Relaxed structures: P63/m Nb3S4(10-10) on Fd-3m YPt2(110)

4 cells of Nb3S4(10-10) on 3 of YPt2(110), with [1-210] along [1-1-2]; the film is strained by −2.4% and −2.5% in the plane and +2.1% along its normal. The learned potential PET-MAD placed the film on the substrate, for up to three pairs of terminations. DFT then relaxed up to 6 Å on each side of the interface, with the rest of the substrate held and the rest of the film rigid, and the same atoms of each slab alone.

The interface (48 Nb, 60 Pt, 64 S and 30 Y atoms), relaxed in r2SCAN+rVV10:
202
Lattice="5.3971 7.6326 0 -10.7942 7.6326 0 0 0 43.2" pbc="T T F"
Pt -8.095 7.082 6.877
Pt -2.697 7.082 6.877
Pt 2.7 7.082 6.877
Y -2.697 1.998 7.915
Y -5.394 7.428 7.867
Y 0.003 7.428 7.867
Y -8.094 9.631 7.915
Y -2.697 9.631 7.915
Y -5.394 15.06 7.867
Pt -4.059 4.702 8.288
Pt -1.336 4.707 8.289
Pt 1.338 4.702 8.288
Pt -6.733 12.34 8.289
Pt -4.059 12.335 8.288
Pt -1.336 12.34 8.289
Pt -0.002 2.526 8.987
Pt -5.399 10.158 8.987
Pt -0.002 10.158 8.987
Pt -8.098 6.668 9.439
Pt -2.7 6.668 9.439
Pt 2.697 6.668 9.439
Pt -1.346 0.961 10.725
Y -2.695 3.785 10.726
Y -5.394 5.72 10.749
Y 0.003 5.72 10.749
Pt -9.446 8.598 10.721
Pt -6.743 8.593 10.725
Pt -4.049 8.598 10.721
Pt -1.346 8.593 10.725
Pt 1.348 8.598 10.721
Y -8.092 11.418 10.726
Y -2.695 11.418 10.726
Y -5.394 13.352 10.749
Pt 0.001 2.923 11.938
Pt -5.396 10.556 11.938
Pt 0.001 10.556 11.938
Pt -8.097 6.707 12.079
Pt -2.7 6.707 12.079
Pt 2.697 6.707 12.079
Y 0 0 13.362
Y -2.699 1.908 13.362
Pt -6.746 4.77 13.362
Pt -4.048 4.77 13.362
Pt -1.349 4.77 13.362
Pt 1.349 4.77 13.362
Y -5.397 7.633 13.362
Y 0 7.633 13.362
Y -8.096 9.541 13.362
Y -2.698 9.541 13.362
Pt -6.746 12.403 13.362
Pt -4.048 12.403 13.362
Pt 0.021 2.78 14.553
Pt -2.677 6.723 14.692
Pt -5.396 10.554 14.745
Pt -8.111 6.647 14.763
Pt 2.67 6.608 14.772
Pt -0.056 10.589 14.849
Y -2.705 3.958 15.903
Y -5.45 5.671 15.933
Pt 4.07 8.563 15.93
Pt -9.392 8.642 15.988
Pt -6.69 8.558 16.009
Pt -4.005 8.616 15.998
Pt 1.38 8.66 15.956
Y 0.08 5.794 16.061
Pt -1.32 8.57 16.092
Y -2.789 11.433 16.056
Y -7.935 11.357 16.185
Y -5.376 13.639 16.349
Pt -0.134 2.985 17.17
Pt -2.811 6.63 17.327
Pt -7.943 6.656 17.46
Pt 2.536 6.778 17.486
Pt -5.303 10.307 17.614
Pt 0.063 10.141 17.792
Y -2.582 2.109 18.453
Pt 1.425 4.567 18.527
Pt -1.28 4.867 18.537
Y -5.357 7.341 18.614
Pt -6.702 12.461 18.594
Pt -3.989 4.688 18.735
Pt -1.291 12.22 18.674
Pt -4.016 12.405 18.692
Y -9.263 9.103 18.796
Pt 4.629 7.584 18.89
Y -2.62 9.488 18.87
Y 0.276 7.336 19.169
Pt -2.605 6.823 19.956
Pt -7.644 7.474 20.21
Y -6.189 10.042 20.302
Nb 0.244 10.402 20.678
Nb -5.133 14.04 20.909
Nb 3.019 8.213 20.976
Nb -2.453 12.237 20.973
S -1.253 8.332 21.251
S 1.491 6.318 21.405
S -3.821 10.196 21.402
S -6.669 12.225 21.478
S -3.138 2.615 22.119
S -0.368 0.7 22.343
S -5.79 4.552 22.275
S -8.488 6.512 22.337
Nb 0.783 8.292 22.678
Nb -1.808 10.178 22.755
Nb -4.585 12.114 22.82
Nb 3.498 6.399 22.87
S 2.282 4.653 24.297
S -0.4 6.585 24.262
S -3.08 8.48 24.267
S -5.802 10.379 24.274
S 2.537 7.929 24.618
S -0.101 9.804 24.583
S -2.812 11.709 24.617
S -5.51 13.622 24.652
S -0.729 3.234 24.764
S -3.412 5.152 24.769
S -6.11 7.048 24.772
S -8.817 8.961 24.781
Nb -0.385 0.847 25.011
Nb -3.088 2.771 25.006
Nb -5.767 4.662 25.003
Nb -8.474 6.577 25.02
Nb 0.559 5.094 25.962
Nb -2.117 6.994 25.958
Nb -4.814 8.898 25.957
Nb -7.518 10.806 25.97
Nb 3.223 5.969 26.189
Nb 0.522 7.883 26.182
Nb -2.159 9.784 26.177
Nb -4.864 11.685 26.188
Nb -1.201 2.568 27.142
Nb -3.9 4.476 27.142
Nb -6.598 6.385 27.142
Nb -9.297 8.293 27.142
S 4.533 7.808 27.354
S 1.835 9.716 27.354
S -0.864 11.624 27.354
S -3.562 13.532 27.354
S 1.232 3.159 27.517
S -1.467 5.067 27.517
S -4.165 6.975 27.517
S -6.864 8.883 27.517
S 1.504 6.386 27.863
S -1.195 8.294 27.863
S -3.894 10.202 27.863
S -6.592 12.11 27.863
Nb 0.265 4.651 29.37
Nb -2.434 6.559 29.37
Nb -5.132 8.467 29.37
Nb -7.831 10.376 29.37
S -1.15 2.651 29.798
S -3.849 4.559 29.798
S -6.548 6.467 29.798
S -9.246 8.375 29.798
S 2.239 4.589 30.816
S -0.459 6.497 30.816
S -3.158 8.406 30.816
S -5.856 10.314 30.816
Nb 0.82 2.588 31.247
Nb -1.878 4.496 31.247
Nb -4.577 6.404 31.247
Nb -7.275 8.312 31.247
S -0.369 0.903 32.835
S -3.068 2.811 32.835
S -5.766 4.719 32.835
S -8.465 6.627 32.835
S -0.107 4.138 33.09
S -2.806 6.046 33.09
S -5.505 7.954 33.09
S -8.203 9.863 33.09
S 2.033 7.161 33.152
S -0.665 9.069 33.152
S -3.364 10.977 33.152
S -6.062 12.886 33.152
Nb 2.344 4.736 33.385
Nb -0.355 6.644 33.385
Nb -3.053 8.552 33.385
Nb -5.752 10.46 33.385
Nb 3.308 8.968 34.535
Nb 0.61 10.876 34.535
Nb -2.089 12.784 34.535
Nb -4.788 14.692 34.535
Nb 0.582 2.245 34.684
Nb -2.116 4.153 34.684
Nb -4.815 6.061 34.684
Nb -7.513 7.969 34.684
Nb 1.576 6.52 35.418
Nb -1.122 8.428 35.418
Nb -3.821 10.336 35.418
Nb -6.52 12.244 35.418
S 1.928 4.157 35.828
S -0.771 6.065 35.828
S -3.469 7.973 35.828
S -6.168 9.881 35.828
S 3.936 6.994 36.121
S 1.238 8.902 36.121
S -1.461 10.81 36.121
S -4.159 12.718 36.121
S -1.137 2.678 36.343
S -3.836 4.586 36.343
S -6.534 6.494 36.343
S -9.233 8.402 36.343

The strained slab of P63/m Nb3S4(10-10) alone (48 Nb and 64 S atoms), relaxed in r2SCAN+rVV10:
112
Lattice="5.3971 7.6326 0 -10.7942 7.6326 0 0 0 28.8" pbc="T T F"
Nb 2.897 8.411 6.705
Nb 0.199 10.319 6.705
Nb -2.5 12.227 6.705
Nb -5.198 14.135 6.705
S 1.535 6.484 6.927
S -1.163 8.392 6.927
S -3.862 10.3 6.927
S -6.56 12.209 6.927
S -0.449 0.816 8.017
S -3.147 2.725 8.017
S -5.846 4.633 8.017
S -8.544 6.541 8.017
Nb 3.509 6.413 8.404
Nb 0.811 8.322 8.404
Nb -1.888 10.23 8.404
Nb -4.586 12.138 8.404
S 2.289 4.692 9.98
S -0.409 6.6 9.98
S -3.108 8.508 9.98
S -5.806 10.416 9.98
S 2.546 7.913 10.325
S -0.153 9.821 10.325
S -2.851 11.729 10.325
S -5.55 13.637 10.325
S -0.753 3.25 10.493
S -3.451 5.158 10.493
S -6.15 7.066 10.493
S -8.848 8.975 10.493
Nb -0.419 0.859 10.724
Nb -3.118 2.767 10.724
Nb -5.816 4.675 10.724
Nb -8.515 6.583 10.724
Nb 0.551 5.095 11.67
Nb -2.148 7.003 11.67
Nb -4.846 8.911 11.67
Nb -7.545 10.819 11.67
Nb 3.208 5.985 11.896
Nb 0.51 7.894 11.896
Nb -2.189 9.802 11.896
Nb -4.888 11.71 11.896
Nb -1.227 2.579 12.858
Nb -3.925 4.487 12.858
Nb -6.624 6.395 12.858
Nb -9.322 8.303 12.858
S 4.508 7.818 13.069
S 1.809 9.726 13.069
S -0.889 11.635 13.069
S -3.588 13.543 13.069
S 1.207 3.169 13.233
S -1.492 5.077 13.233
S -4.191 6.986 13.233
S -6.889 8.894 13.233
S 1.478 6.396 13.579
S -1.22 8.305 13.579
S -3.919 10.213 13.579
S -6.617 12.121 13.579
Nb 0.239 4.662 15.086
Nb -2.459 6.57 15.086
Nb -5.158 8.478 15.086
Nb -7.856 10.386 15.086
S -1.176 2.661 15.514
S -3.874 4.569 15.514
S -6.573 6.478 15.514
S -9.271 8.386 15.514
S 2.214 4.6 16.532
S -0.485 6.508 16.532
S -3.183 8.416 16.532
S -5.882 10.324 16.532
Nb 0.795 2.598 16.963
Nb -1.904 4.506 16.963
Nb -4.602 6.414 16.963
Nb -7.301 8.323 16.963
S -0.395 0.913 18.551
S -3.093 2.821 18.551
S -5.792 4.729 18.551
S -8.491 6.638 18.551
S -0.133 4.149 18.805
S -2.831 6.057 18.805
S -5.53 7.965 18.805
S -8.229 9.873 18.805
S 2.008 7.171 18.867
S -0.69 9.08 18.867
S -3.389 10.988 18.867
S -6.088 12.896 18.867
Nb 2.318 4.747 19.1
Nb -0.38 6.655 19.1
Nb -3.079 8.563 19.1
Nb -5.777 10.471 19.1
Nb 3.283 8.978 20.251
Nb 0.584 10.886 20.251
Nb -2.114 12.795 20.251
Nb -4.813 14.703 20.251
Nb 0.557 2.255 20.399
Nb -2.141 4.163 20.399
Nb -4.84 6.072 20.399
Nb -7.538 7.98 20.399
Nb 1.551 6.53 21.134
Nb -1.148 8.439 21.134
Nb -3.846 10.347 21.134
Nb -6.545 12.255 21.134
S 1.903 4.167 21.544
S -0.796 6.075 21.544
S -3.494 7.984 21.544
S -6.193 9.892 21.544
S 3.911 7.004 21.837
S 1.213 8.912 21.837
S -1.486 10.821 21.837
S -4.185 12.729 21.837
S -1.162 2.688 22.058
S -3.861 4.596 22.058
S -6.559 6.505 22.058
S -9.258 8.413 22.058

The interface (48 Nb, 60 Pt, 64 S and 30 Y atoms), relaxed in r2SCAN+rVV10:
202
Lattice="5.3971 7.6326 0 -10.7942 7.6326 0 0 0 43.2" pbc="T T F"
Y -2.697 3.676 7.125
Y -5.393 5.869 7.123
Y 0.004 5.869 7.123
Y -8.094 11.309 7.125
Y -2.697 11.309 7.125
Y -5.393 13.501 7.123
Pt -9.443 8.593 7.455
Pt -6.742 8.582 7.455
Pt -4.046 8.593 7.455
Pt -1.345 8.582 7.455
Pt 1.351 8.593 7.455
Pt 4.052 8.582 7.455
Pt -0.004 3.143 8.062
Pt -8.098 6.404 8.066
Pt -2.701 6.404 8.066
Pt 2.696 6.404 8.066
Pt -5.401 10.775 8.062
Pt -0.004 10.775 8.062
Pt -6.74 4.778 9.742
Pt -4.042 4.763 9.745
Pt -1.343 4.778 9.742
Pt 1.355 4.763 9.745
Pt -6.74 12.411 9.742
Pt -4.042 12.396 9.745
Y -10.786 7.641 9.836
Y -5.389 7.641 9.836
Y 0.008 7.641 9.836
Y -8.089 9.529 9.837
Y -2.692 9.529 9.837
Y 2.706 9.529 9.837
Pt -0.002 2.851 11.016
Pt -8.096 6.691 11.016
Pt -2.699 6.691 11.016
Pt 2.699 6.691 11.016
Pt -5.399 10.484 11.016
Pt -0.002 10.484 11.016
Pt -1.349 0.954 12.384
Y -2.699 3.816 12.384
Y 2.698 3.816 12.384
Y -5.397 5.724 12.384
Y 0 5.724 12.384
Pt -9.445 8.587 12.384
Pt -6.746 8.587 12.384
Pt -4.048 8.587 12.384
Pt -1.349 8.587 12.384
Pt 1.349 8.587 12.384
Y -2.699 11.449 12.384
Y -5.397 13.357 12.384
Pt 0 2.862 13.734
Pt -8.096 6.679 13.734
Pt -2.699 6.679 13.734
Pt 2.698 6.679 13.734
Pt -5.397 10.495 13.734
Pt 0 10.495 13.734
Pt -4.129 4.828 15.024
Pt -1.388 4.803 14.996
Pt 1.312 4.819 15.026
Y 0.167 7.75 14.99
Pt -4.105 12.391 15.034
Y -5.441 7.555 15.126
Y -8.141 9.47 15.06
Y -2.683 9.467 15.09
Pt -6.786 12.299 15.082
Pt -1.428 12.38 15.051
Y 5.313 7.514 15.207
Y -2.67 2.235 15.448
Pt -5.265 10.235 16.292
Pt 0.071 2.847 16.401
Pt -2.885 6.776 16.414
Pt -0.083 10.537 16.413
Pt -8.185 6.608 16.471
Pt 2.77 6.643 16.504
Y -0.256 5.678 17.504
Pt 1.34 8.589 17.611
Y 2.622 3.951 17.668
Pt -6.628 8.356 17.706
Pt -9.326 8.647 17.739
Pt -1.302 1.043 17.799
Pt -1.319 8.508 17.756
Y -2.748 11.366 17.881
Y -5.159 5.662 17.963
Pt -3.942 8.742 18.269
Y -5.399 13.772 18.427
Pt -5.756 10.843 18.723
Pt 0.169 3.214 19.046
Pt -2.469 6.12 19.007
Pt -0.002 10.622 18.988
Pt -7.911 6.179 19.123
Pt 2.319 6.594 19.199
Y -2.63 3.122 19.442
Nb 0.601 5.269 20.528
Nb -1.726 8.21 20.542
Nb -4.334 10.009 20.68
Nb -7.001 11.954 20.743
S -2.966 12.088 20.903
S 2.42 8.283 20.955
S -5.635 13.976 21.107
S -0.253 10.103 21.175
S -0.995 6.326 22.014
S -3.614 8.168 22.062
S -6.296 10.069 22.116
S 1.829 4.247 22.201
Nb 3.075 6.46 22.443
Nb 0.551 8.207 22.503
Nb -2.258 10.251 22.501
Nb -4.86 12.109 22.51
S 4.384 8.101 23.988
S 1.7 10.008 23.987
S -1.015 11.937 24.005
S -3.682 13.838 24.006
S 1.431 6.756 24.348
S -1.261 8.695 24.328
S -6.654 12.524 24.336
S -3.956 10.596 24.37
S -0.666 3.815 24.507
S -3.37 5.714 24.517
S -6.057 7.623 24.517
S -8.754 9.518 24.527
Nb 1.704 4.269 24.771
Nb -1.015 6.203 24.75
Nb -3.696 8.101 24.752
Nb -6.394 10.011 24.756
Nb -1.98 1.957 25.689
Nb -4.674 3.869 25.688
Nb -7.367 5.784 25.704
Nb -10.073 7.686 25.685
Nb 3.473 6.8 25.914
Nb 0.777 8.709 25.908
Nb -1.923 10.622 25.919
Nb -4.618 12.529 25.913
Nb -0.193 4.479 26.881
Nb -2.891 6.388 26.881
Nb -5.59 8.296 26.881
Nb -8.288 10.204 26.881
S 2.176 4.959 27.093
S -0.522 6.867 27.093
S -3.221 8.775 27.093
S -5.92 10.683 27.093
S 0.062 1.988 27.256
S -2.637 3.897 27.256
S -5.335 5.805 27.256
S -8.034 7.713 27.256
S 2.507 8.289 27.603
S -0.192 10.197 27.603
S -2.89 12.106 27.603
S -5.589 14.014 27.603
Nb -1.668 2.403 29.11
Nb -4.366 4.311 29.11
Nb -7.065 6.219 29.11
Nb -9.763 8.127 29.11
S -0.253 4.404 29.537
S -2.952 6.312 29.537
S -5.65 8.22 29.537
S -8.349 10.129 29.537
S 4.446 8.194 30.555
S 1.747 10.103 30.555
S -0.951 12.011 30.555
S -3.65 13.919 30.555
Nb 0.463 2.567 30.986
Nb -2.236 4.475 30.986
Nb -4.934 6.383 30.986
Nb -7.633 8.292 30.986
S 1.655 4.25 32.574
S -1.044 6.159 32.574
S -3.742 8.067 32.574
S -6.441 9.975 32.574
S -1.308 2.925 32.829
S -4.006 4.833 32.829
S -6.705 6.741 32.829
S -9.404 8.649 32.829
S 1.953 7.531 32.891
S -0.746 9.44 32.891
S -3.444 11.348 32.891
S -6.143 13.256 32.891
Nb 4.342 8.047 33.124
Nb 1.644 9.956 33.124
Nb -1.055 11.864 33.124
Nb -3.753 13.772 33.124
Nb 0.674 5.728 34.275
Nb -2.025 7.636 34.275
Nb -4.723 9.544 34.275
Nb -7.422 11.452 34.275
Nb 0.707 2.905 34.423
Nb -1.991 4.814 34.423
Nb -4.69 6.722 34.423
Nb -7.388 8.63 34.423
Nb 2.405 8.176 35.157
Nb -0.294 10.084 35.157
Nb -2.992 11.993 35.157
Nb -5.691 13.901 35.157
S -0.647 1 35.567
S -3.346 2.908 35.567
S -6.044 4.816 35.567
S -8.743 6.724 35.567
S 2.745 5.793 35.86
S 0.046 7.701 35.86
S -2.652 9.609 35.86
S -5.351 11.518 35.86
S -0.274 4.382 36.082
S -2.973 6.29 36.082
S -5.672 8.199 36.082
S -8.37 10.107 36.082

The interface (48 Nb, 60 Pt, 64 S and 30 Y atoms), relaxed in r2SCAN+rVV10:
202
Lattice="5.3971 7.6326 0 -10.7942 7.6326 0 0 0 43.2" pbc="T T F"
Pt -0.007 2.519 7.017
Pt -8.101 7.035 7.023
Pt -2.704 7.035 7.023
Pt 2.693 7.035 7.023
Pt -5.404 10.152 7.017
Pt -0.007 10.152 7.017
Y -2.704 2.052 7.94
Y -5.401 7.498 7.946
Y -0.004 7.498 7.946
Y -8.101 9.685 7.94
Y -2.704 9.685 7.94
Y -5.401 15.131 7.946
Pt -4.052 4.776 8.286
Pt -1.355 4.769 8.286
Pt 1.345 4.776 8.286
Pt -6.752 12.401 8.286
Pt -4.052 12.409 8.286
Pt -1.355 12.401 8.286
Pt 0.001 2.881 9.597
Pt -8.095 6.658 9.602
Pt -2.698 6.658 9.602
Pt 2.699 6.658 9.602
Pt -5.396 10.514 9.597
Pt 0.001 10.513 9.597
Pt -1.345 0.951 10.9
Y -2.697 3.793 10.881
Y -5.397 5.747 10.883
Y 0 5.747 10.883
Pt -9.441 8.589 10.898
Pt -6.742 8.584 10.9
Pt -4.044 8.589 10.898
Pt -1.345 8.584 10.9
Pt 1.353 8.589 10.898
Y -8.094 11.426 10.881
Y -2.697 11.426 10.881
Y -5.397 13.379 10.883
Pt 0 2.862 12.232
Pt -8.096 6.679 12.232
Pt -2.699 6.679 12.232
Pt 2.698 6.679 12.232
Pt -5.397 10.495 12.232
Pt 0 10.495 12.232
Y 0 0 13.581
Y -2.699 1.908 13.581
Pt -6.746 4.77 13.581
Pt -4.048 4.77 13.581
Pt -1.349 4.77 13.581
Pt 1.349 4.77 13.581
Y -5.397 7.633 13.581
Y 0 7.633 13.581
Y -8.096 9.541 13.581
Y -2.698 9.541 13.581
Pt -6.746 12.403 13.581
Pt -4.048 12.403 13.581
Pt -8.083 6.695 14.839
Pt 0.035 2.831 14.88
Pt -2.752 6.724 14.936
Pt 2.769 6.637 14.982
Pt -5.475 10.528 15.008
Pt -0.022 10.498 14.976
Y -2.667 3.878 16.104
Y -5.34 5.729 16.148
Y 0.211 5.684 16.168
Pt -9.47 8.492 16.156
Pt 1.336 8.557 16.204
Y -2.702 11.404 16.152
Y -5.503 13.34 16.229
Pt -1.379 1.052 16.256
Pt -6.723 8.438 16.277
Pt -1.34 8.53 16.261
Pt -4.051 8.723 16.301
Y -7.99 11.048 16.657
Pt -8.194 6.52 17.509
Pt 0.131 2.881 17.593
Pt -2.853 6.856 17.767
Pt 2.727 7.05 17.916
Pt 0.014 10.015 18.013
Pt -5.71 10.161 18.155
Pt -4.036 4.686 18.521
Pt -1.281 4.882 18.506
Pt -1.294 12.209 18.518
Pt -3.991 12.108 18.727
Pt 1.483 4.769 18.839
Y -10.395 8.046 18.838
Y -2.558 2.222 18.876
Y -2.814 9.346 18.875
Pt -6.585 12.756 18.858
Y -5.819 7.38 18.977
Y 0.039 7.287 19.078
Y -7.636 10.762 20.393
Nb 2.972 7.297 20.655
Nb 0.253 9.79 20.688
Nb -2.351 11.753 20.868
Nb -4.986 13.283 20.874
S -1.011 1.747 21.023
S -3.572 3.942 21.226
S -9.01 7.781 21.205
S -6.24 6.003 21.378
S 0.864 7.634 21.91
S -1.773 9.65 22.006
S 3.672 5.514 22.177
S -4.305 11.51 22.307
Nb 2.4 9.544 22.48
Nb 5.09 7.647 22.599
Nb -5.615 3.994 22.653
Nb -8.288 5.939 22.74
S 0.927 1.81 24.114
S -1.761 3.684 24.109
S -4.412 5.654 24.163
S -7.102 7.615 24.184
S 3.356 8.099 24.418
S 0.7 10.018 24.421
S -1.977 11.968 24.517
S -4.713 13.871 24.518
S 1.275 5.162 24.634
S -1.417 7.079 24.631
S -4.093 8.988 24.639
S -6.796 10.885 24.639
Nb 3.643 5.63 24.894
Nb 0.939 7.547 24.877
Nb -1.739 9.47 24.878
Nb -4.427 11.375 24.902
Nb -0.031 3.307 25.81
Nb -2.694 5.206 25.819
Nb -5.388 7.139 25.845
Nb -8.134 9.06 25.837
Nb 0.02 0.523 26.048
Nb -2.666 2.417 26.043
Nb -5.346 4.335 26.053
Nb -8.054 6.262 26.059
Nb 1.767 5.834 27.01
Nb -0.932 7.743 27.01
Nb -3.63 9.651 27.01
Nb -6.329 11.559 27.01
S 4.136 6.314 27.222
S 1.437 8.222 27.222
S -1.261 10.13 27.222
S -3.96 12.038 27.222
S 2.021 3.343 27.385
S -0.677 5.252 27.385
S -3.376 7.16 27.385
S -6.074 9.068 27.385
S -0.93 2.012 27.732
S -3.629 3.92 27.732
S -6.328 5.828 27.732
S -9.026 7.736 27.732
Nb 0.292 3.758 29.239
Nb -2.406 5.666 29.239
Nb -5.105 7.574 29.239
Nb -7.803 9.482 29.239
S 1.706 5.759 29.666
S -0.992 7.667 29.666
S -3.691 9.575 29.666
S -6.389 11.483 29.666
S 1.009 1.917 30.684
S -1.69 3.825 30.684
S -4.388 5.733 30.684
S -7.087 7.641 30.684
Nb 2.423 3.922 31.115
Nb -0.276 5.83 31.115
Nb -2.974 7.738 31.115
Nb -5.673 9.646 31.115
S 3.615 5.605 32.703
S 0.916 7.513 32.703
S -1.782 9.422 32.703
S -4.481 11.33 32.703
S -1.485 1.254 33.02
S -4.183 3.162 33.02
S 0.652 4.28 32.958
S -6.882 5.07 33.02
S -2.047 6.188 32.958
S -9.58 6.978 33.02
S -4.745 8.096 32.958
S -7.444 10.004 32.958
Nb 0.905 1.77 33.253
Nb -1.794 3.678 33.253
Nb -4.492 5.586 33.253
Nb -7.191 7.494 33.253
Nb 2.634 7.082 34.404
Nb -0.065 8.991 34.404
Nb -2.763 10.899 34.404
Nb -5.462 12.807 34.404
Nb 2.667 4.26 34.552
Nb -0.032 6.169 34.552
Nb -2.73 8.077 34.552
Nb -5.429 9.985 34.552
Nb -1.033 1.899 35.286
Nb -3.731 3.807 35.286
Nb -6.43 5.715 35.286
Nb -9.128 7.623 35.286
S 1.313 2.355 35.696
S -1.386 4.263 35.696
S -4.084 6.171 35.696
S -6.783 8.079 35.696
S 4.704 7.148 35.989
S 2.006 9.056 35.989
S -0.693 10.964 35.989
S -3.391 12.872 35.989
S 1.685 5.737 36.211
S -1.013 7.645 36.211
S -3.712 9.553 36.211
S -6.41 11.462 36.211
